Relaxed surfaces of Pt4Ni20BGe22As (P1)

Miller indices refer to the conventional cell with roughly a = 10.7 Å, b = 6.8 Å, c = 9.1 Å, alpha = 99.6°, beta = 89.9°, gamma = 90.3°. A slab's termination, or an adsorbate's site, needn't be the most stable one. Unless it was free, the lattice is the bulk crystal's, which may come from another functional.

A (001) slab (2 As, 2 B, 44 Ge, 40 Ni and 8 Pt atoms), relaxed in r2SCAN with the first 44 atoms held:
96
Lattice="6.8381 0 0 0.0792 10.746 0 0 0 31.2409" pbc="T T F"
Ge 4.476 9.083 11.919
Ge 4.437 3.688 12.012
Ge 1.007 4.303 12.014
Ge 1.081 9.736 11.953
Ge 2.793 1.069 12.948
Ge 6.27 1.736 12.949
Ge 6.135 6.917 12.925
Ge 2.793 6.233 12.972
Pt 4.833 0.043 13.82
Ni 1.382 2.721 13.85
Pt 1.333 7.977 13.84
Ni 4.788 5.291 13.872
Ni 4.205 2.687 14.187
Ni 0.777 5.329 14.198
Pt 4.086 8.108 14.26
Pt 1.136 10.685 14.379
Ge 6.212 3.676 15.012
Ge 2.79 4.308 15.036
As 6.227 9.042 15.165
B 2.735 9.458 15.181
Ge 4.495 1.005 16.064
Ge 1.096 1.743 16.079
Ge 4.511 6.32 16.06
Ge 1.117 6.91 16.106
Ni 6.513 5.282 16.849
Ni 3.105 8.076 16.797
Ni 3.121 2.691 16.855
Ni 2.557 10.611 16.879
Ni 6.614 10.702 16.892
Ni 5.951 2.633 17.156
Ni 2.556 5.341 17.192
Ni 5.982 7.98 17.243
Ge 1.123 3.686 18.011
Ge 4.551 4.298 17.989
Ge 1.18 9.034 17.989
Ge 4.534 9.699 17.959
Ge 2.849 1.577 18.928
Ge 6.25 1.018 18.973
Ge 6.294 6.346 18.999
Ge 2.883 6.982 18.964
Ni 1.474 10.701 19.74
Ni 4.843 2.68 19.757
Ni 1.466 5.297 19.778
Ni 4.884 8.044 19.784
Ge 6.309 0.946 7.168
Ge 2.894 1.673 7.18
Ge 6.345 6.335 7.189
Ge 2.932 7.049 7.19
Ni 1.483 0.029 8.089
Ni 4.913 2.609 8.063
Ni 1.518 5.4 8.091
Ni 4.952 7.983 8.096
Ni 4.233 0.046 8.307
Ni 0.839 2.582 8.27
Ni 4.273 5.422 8.317
Ni 0.875 7.953 8.316
Ge 2.86 3.676 8.932
Ge 6.288 4.319 8.902
Ge 2.899 9.049 8.928
Ge 6.328 9.701 8.926
Ge 0.993 1.063 10.086
Ge 4.427 1.614 10.084
Ge 1.033 6.404 10.109
Ge 4.448 6.967 10.109
Ni 6.411 2.73 10.823
Ni 3.014 5.28 10.836
Ni 3.049 10.699 10.816
Ni 6.449 8.079 10.87
Ni 5.875 5.319 11.12
Ni 2.476 8.029 11.145
Ni 5.944 10.738 11.121
Ni 2.454 2.665 11.156
Ni 4.277 0.04 20.053
Ni 0.898 2.588 20.087
Ni 4.329 5.364 20.112
Ni 0.922 7.985 20.102
Ge 2.934 9.116 20.815
Ge 6.305 9.661 20.817
Ge 2.883 3.707 20.9
Ge 6.295 4.22 20.9
Ge 1.119 1.068 21.974
Ge 4.528 1.647 22.005
Ge 1.143 6.218 21.996
Ge 4.57 6.968 21.997
Ni 3.169 5.237 22.728
Ni 6.55 2.737 22.766
Ni 5.927 5.269 22.933
Pt 6.612 8.041 22.896
Ni 2.497 2.706 22.965
Pt 2.515 8.025 23.013
Pt 3.107 10.665 22.992
Pt 6.104 10.682 23.092
B 1.178 9.703 23.361
Ge 4.521 3.621 23.814
Ge 1.1 4.348 23.877
As 4.594 8.914 24.208

A (001) slab (2 As, 2 B, 44 Ge, 40 Ni and 8 Pt atoms), relaxed in r2SCAN with the first 42 atoms held:
96
Lattice="6.8381 0 0 0.0792 10.746 0 0 0 31.2077" pbc="T T F"
Ni 4.111 5.359 11.377
Ni 0.698 7.998 11.428
Ge 6.088 9.717 12.144
Ge 2.678 3.703 12.196
Ge 6.106 4.316 12.174
Ge 2.735 9.052 12.174
Ge 4.404 1.595 13.113
Ge 4.438 7 13.149
Ge 0.966 1.036 13.158
Ge 1.01 6.363 13.184
Ni 6.397 2.698 13.942
Ni 3.029 10.719 13.925
Ni 3.021 5.315 13.963
Ni 6.439 8.062 13.969
Ni 5.841 0.016 14.276
Ni 2.432 2.647 14.316
Ni 5.852 5.343 14.295
Ni 2.457 8.004 14.301
Ge 4.437 3.688 15.146
Ge 1.007 4.303 15.148
Ge 4.476 9.083 15.054
Ge 1.081 9.736 15.087
Ge 2.793 1.069 16.082
Ge 6.27 1.736 16.083
Ge 2.793 6.233 16.107
Ge 6.135 6.917 16.06
Pt 4.833 0.043 16.954
Ni 1.382 2.721 16.984
Ni 4.788 5.291 17.006
Pt 1.333 7.977 16.974
Ni 4.205 2.687 17.322
Ni 0.777 5.329 17.332
Pt 4.086 8.108 17.395
Pt 1.136 10.685 17.513
Ge 6.212 3.676 18.147
Ge 2.79 4.308 18.17
As 6.227 9.042 18.3
B 2.735 9.458 18.316
Ge 4.495 1.005 19.199
Ge 1.096 1.743 19.213
Ge 4.511 6.32 19.194
Ge 1.117 6.91 19.24
Ge 1.194 1.822 7.159
Ge 4.516 6.211 7.154
Ge 1.044 6.973 7.227
Ge 4.501 1.057 7.306
Pt 6.568 0.082 8.087
Pt 3.107 8 8.209
Ni 3.136 2.683 8.309
Ni 6.529 5.372 8.265
Pt 5.789 8.091 8.394
Pt 2.669 0.006 8.536
Ni 5.86 2.658 8.477
Ni 2.429 5.393 8.454
Ge 1.052 3.666 9.114
Ge 4.48 4.384 9.152
B 4.423 9.519 9.171
As 1.052 9.035 9.257
Ge 6.079 1.045 10.273
Ge 2.631 1.685 10.349
Ge 6.088 6.399 10.289
Ge 2.687 6.894 10.343
Ni 4.656 2.716 11.037
Ni 1.212 5.283 11.044
Ni 4.66 8.092 11.012
Ni 4.163 10.593 10.978
Ni 1.313 10.671 11.109
Ni 0.668 2.66 11.348
Ni 3.082 8.058 19.929
Ni 2.553 10.627 19.946
Ni 3.096 2.66 20.043
Ni 6.491 5.302 19.992
Ni 6.576 10.722 20.048
Ni 5.947 2.604 20.274
Ni 2.556 5.361 20.321
Ni 5.983 7.963 20.367
Ge 4.494 9.671 21.026
Ge 1.092 3.729 21.091
Ge 4.541 4.266 21.069
Ge 1.176 9.089 21.064
Ge 6.063 0.983 22.223
Ge 2.646 1.568 22.19
Ge 6.108 6.33 22.243
Ge 2.702 7.005 22.203
Ni 4.66 2.709 22.842
Ni 4.723 8.103 22.811
Ni 1.295 5.265 22.882
Ni 1.31 10.616 22.867
Ni 0.592 2.691 23.082
Ni 4.033 5.277 23.07
Ni 0.644 8.058 23.052
Ni 4.078 10.638 23.091
Ge 2.631 3.603 23.937
Ge 6.088 9.705 23.937
Ge 6.027 4.336 24.006
Ge 2.668 8.975 23.995

A (101) slab (2 As, 2 B, 44 Ge, 40 Ni and 8 Pt atoms), relaxed in r2SCAN with the first 35 atoms held:
96
Lattice="6.8381 0 0 -1.4753 13.9709 0 0 0 27.6828" pbc="T T F"
Ge 4.472 4.285 11.702
Pt -0.498 12.596 11.722
Ge 1.017 1.099 11.872
Ni 3.042 2.324 11.86
Ni 5.871 2.472 12.129
Ge 1.044 3.829 12.111
Ge 4.416 0.523 12.333
Ni 1.387 6.198 12.435
Ni 4.218 6.432 12.672
Ge 4.502 8.771 13.019
Pt -0.3 10.171 13.042
B 1.102 12.167 13.124
Pt 2.452 10.541 13.281
As 4.593 11.837 13.378
Ge 1.159 8.276 13.493
Ni 6.456 0.248 13.64
Ni 2.398 0.169 13.689
Ge -0.626 6.18 13.994
Ni 4.763 4.174 14.096
Ge 2.77 2.797 14.165
Ni 0.799 4.375 14.416
Ge 2.804 5.707 14.386
Ge 6.17 2.396 14.559
Ni 3.154 8.129 14.788
Ni -0.857 8.367 15.014
Ge 4.375 0.161 15.103
Ni 1.471 12.141 15.25
Ge -0.517 10.803 15.466
Ge -0.453 13.641 15.551
Ni 4.348 12.353 15.654
Ni 1.316 2.072 15.828
Ge 2.878 10.321 15.808
Ni 4.207 2.329 16.07
Ge 1.156 8.12 16.311
Ge 4.636 4.808 16.356
Ge 0.939 0.731 7.21
Ge 4.498 0.272 7.325
Ge 2.951 11.58 7.36
Ni 5.083 12.672 7.384
Ge -0.411 10.831 7.685
Ni 0.947 12.883 7.667
Ni 4.84 2.454 8.124
Ni 0.785 2.784 8.339
Ge 4.497 8.313 8.29
Ge 1.08 5.141 8.358
Ni 3.122 6.468 8.581
Ge 1.162 7.951 8.556
Ge 4.54 4.659 8.723
Ni 5.981 6.607 8.837
Ni 1.519 10.349 8.892
Ni 4.326 10.522 9.047
Ge 2.835 2.436 9.309
Ge 4.708 13.172 9.526
Ni 1.368 0.457 9.629
Ni 4.131 0.577 9.867
Ge 6.179 1.908 9.871
Ge 1.263 12.541 9.923
Ni -0.343 4.333 10.169
Ni 2.465 4.559 10.387
Ge -0.517 10.317 10.398
Ni 4.853 8.329 10.729
Ge 2.798 6.988 10.767
Ge 2.879 9.769 10.805
Ni 0.829 8.479 10.979
Ge -0.599 6.483 11.142
Pt 3.305 12.288 11.245
Ni -0.236 6.173 16.489
Ni 2.604 6.317 16.71
Ge 4.589 7.632 16.703
Ge 1.165 4.286 16.772
Ni 4.892 10.053 17.101
Ge 6.167 1.909 17.332
Ni 0.927 10.295 17.313
Ni 4.726 0.043 17.464
Ge 1.225 12.71 17.533
Ge 2.797 1.498 17.71
Ni 0.76 0.199 17.801
Pt 3.17 4.121 18.221
Ge 4.603 12.214 18.162
Pt 5.968 4.105 18.368
Ni 1.519 8.082 18.649
Ge 2.887 10.013 18.815
Ge -0.556 6.959 18.908
Ni 4.324 8.228 18.918
Ni 1.126 5.428 18.993
Ge -0.494 9.609 19.14
Ni -0.172 11.918 19.142
Ni 2.574 12.218 19.298
B 0.901 3.576 19.611
Ge 2.963 6.497 19.588
Pt 6.424 1.848 19.936
Ge 4.363 0.439 19.997
Pt 2.306 2.058 20.022
Ni 4.908 5.641 20.15
Ge -0.413 13.88 20.373
As 4.443 3.367 20.47

A (01-1) slab (2 As, 2 B, 44 Ge, 40 Ni and 8 Pt atoms), relaxed in r2SCAN with the first 38 atoms held:
96
Lattice="10.3928 0 0 -0.0217 10.7463 0 0 0 25.1153" pbc="T T F"
Ge 2.555 9.632 10.196
Pt 4.33 2.587 10.597
Ni 7.862 2.709 10.715
Ni 0.837 2.697 10.768
Ni 4.337 8.008 10.771
Ni 0.847 8.054 10.773
Ni 7.781 8.056 10.765
Ni 0.838 5.381 11.442
Ni 4.357 5.4 11.417
Ni 7.798 5.403 11.389
Ni 0.778 10.724 11.434
Ni 7.855 10.728 11.42
Pt 4.344 10.647 11.516
As 6.196 1.642 11.975
Ge 2.511 1.607 12.117
Ge 9.538 1.643 12.082
Ge 2.58 7.001 12.071
Ge 6.066 7.007 12.074
Ge 9.538 6.992 12.055
Ge 4.224 3.763 13.048
Ge 7.888 3.765 12.998
Ge 7.863 8.932 13.027
Ge 0.855 3.686 13.066
Ge 0.815 9.091 13.089
Ge 4.322 8.943 13.185
Ni 2.563 5.336 13.712
Ni 6.075 5.344 13.685
Ni 9.558 5.327 13.695
Ni 2.55 10.663 13.745
Ni 9.28 0.056 13.822
Pt 6.382 10.732 13.869
Pt 6.045 2.692 14.33
Ni 2.576 2.613 14.365
Ni 9.492 2.588 14.351
Ni 6.087 7.948 14.4
Ni 2.54 7.977 14.377
Ni 9.559 7.972 14.37
B 7.91 1.205 14.846
Ge 0.828 4.107 7.051
Ge 4.375 3.722 7.19
Ge 4.457 8.869 7.204
Ge 7.627 9.583 7.269
Ge 7.871 3.531 7.471
Ge 0.859 9.077 7.478
Ni 6.129 5.167 7.965
Ni 9.41 5.261 7.965
Ni 2.68 5.397 8.02
Ni 9.552 10.623 8.002
Ni 5.694 0.066 8.136
Pt 3.045 10.728 8.057
Pt 2.401 2.748 8.378
Ni 9.243 8.103 8.44
B 4.325 1.583 8.513
Ni 9.824 2.686 8.458
Ni 6.302 8.124 8.495
Ni 6.026 2.614 8.556
Ni 2.602 8.001 8.561
Ge 7.795 1.095 8.902
Ge 0.764 6.522 8.923
Ge 4.483 6.537 8.951
Ge 0.907 0.908 9.122
Ge 7.757 6.395 9.094
Ge 9.569 4.315 10.126
Ge 6.088 4.352 10.138
Ge 9.499 9.635 10.149
Ge 6.135 9.697 10.139
Ge 2.56 4.442 10.158
Ge 0.814 0.98 14.94
Ge 4.31 6.368 14.923
Ge 4.305 0.879 14.978
Ge 0.859 6.369 14.969
Ge 7.829 6.377 14.959
Ge 9.568 9.676 15.889
Ge 9.595 4.345 16.062
Ge 5.922 4.295 16.23
Ge 2.403 9.564 16.16
Ge 2.666 3.944 16.288
Ge 6.186 9.572 16.26
Pt 7.837 2.456 16.516
Ni 4.316 8.119 16.478
Ni 0.716 2.595 16.588
Ni 0.586 7.975 16.639
Ni 4.476 2.446 16.656
Ni 8.1 7.955 16.706
Ni 7.736 5.427 17.097
Ni 1.173 5.467 17.103
Ni 4.066 5.583 17.101
Ni 4.237 10.688 17.108
Ni 0.702 0.102 17.194
Ge 6.058 7.013 17.526
Pt 8.084 10.579 17.495
Ge 2.552 1.52 17.707
Ge 2.538 7.264 17.764
Ge 9.604 6.536 17.898
Ge 6.098 1.249 17.971
As 9.608 1.699 18.209

A (10-1) slab (2 As, 2 B, 44 Ge, 40 Ni and 8 Pt atoms), relaxed in r2SCAN with the first 35 atoms held:
96
Lattice="6.8381 0 0 1.6337 13.9985 0 0 0 27.7811" pbc="T T F"
Ge 7.643 9.73 11.379
Ni 1.155 7.291 11.724
Ge 4.284 13.077 11.716
Ni 4.011 7.034 11.941
Ge 0.928 1.248 12.132
Ge 4.347 4.518 12.198
Ni 6.342 3.218 12.287
Ge 4.345 1.718 12.554
Ni 2.331 3.039 12.563
Ge 0.852 5.074 12.599
Ni 6.31 13.311 12.919
Ni 2.301 13.073 13.114
Ge 6.03 7.382 13.21
Ni 4.583 9.362 13.389
Ge 2.6 10.67 13.478
Ge 2.636 7.864 13.654
Ni 7.474 9.171 13.686
Ge 6.038 11.129 13.801
Pt 2.888 5.304 13.98
Pt 5.641 5.136 14.387
Ge 4.311 13.336 14.444
Ni 1.229 1.308 14.571
Ge 6.066 2.611 14.628
Ge 7.739 13.821 14.819
Ni 4.111 1.134 14.872
Ge 2.671 3.035 15.04
Ni 8.031 11.447 15.143
Ni 4.066 11.168 15.399
As 0.943 5.276 15.68
Ge 4.427 8.826 15.748
Pt 6.467 7.479 15.762
B 4.29 5.585 15.959
Pt 2.691 7.042 16.126
Ge 7.904 9.338 16.175
Ni 4.659 3.489 16.317
Ge 4.291 4.908 7.587
Pt 4.815 10.83 7.565
Ge 7.739 8.018 7.733
Ge 1.1 5.26 7.811
Pt 7.5 10.481 7.792
Ni 3.007 6.842 7.88
Ge 4.512 8.519 7.906
Ni 5.866 6.582 8.193
Ge 4.333 0.807 8.57
Ni 1.286 3.006 8.598
Ni 4.003 2.984 8.75
As 2.714 11.279 8.737
Pt 7.593 13.025 8.906
Ge 0.959 0.739 9
B 6.082 11.289 9.116
Pt 4.571 12.96 9.302
Ni 6.271 9.084 9.519
Ni 2.265 8.994 9.631
Ge 6.086 3.098 9.738
Ni 4.556 5.191 10.006
Ge 2.541 6.525 10.058
Ni 7.357 5.047 10.218
Ge 2.555 3.722 10.323
Ge 5.973 6.974 10.483
Ni 2.859 1.298 10.612
Ni 5.763 0.968 10.873
Ge 4.28 9.2 10.892
Ni 5.716 11.121 11.15
Ni 2.912 11.176 11.143
Ge 7.728 12.524 11.274
Ni 0.681 3.104 16.546
Ge 6.053 11.418 16.708
Ni 4.642 13.426 16.857
Ge 0.963 0.723 16.954
Ge 2.663 11.916 17.077
Ni 7.463 13.249 17.115
Ge 4.417 1.241 17.332
Ni 3.031 9.463 17.535
Ge 2.725 3.42 17.792
Ni 5.816 9.282 17.76
Ni 4.048 5.374 17.944
Ge 6.046 6.705 18.016
Ni 1.314 5.333 18.056
Ge 6.076 4.009 18.194
Ni 6.382 1.479 18.706
Ge 2.586 7.304 18.688
Ni 2.344 1.289 18.846
Ni 6.317 11.554 19.019
Ge 7.769 9.603 19.144
Ni 2.343 11.419 19.269
Ge 4.307 12.902 19.27
Ni 4.664 7.718 19.505
Ge 4.384 10.094 19.532
Ge 7.793 13.274 19.546
Ni 7.369 7.389 19.709
Ni 2.936 3.858 20.048
Ge 4.271 1.763 20.072
Ge 0.938 2.536 20.355
Ni 5.628 3.591 20.372
Ge 0.834 5.181 20.506
Ge 4.467 5.628 20.53
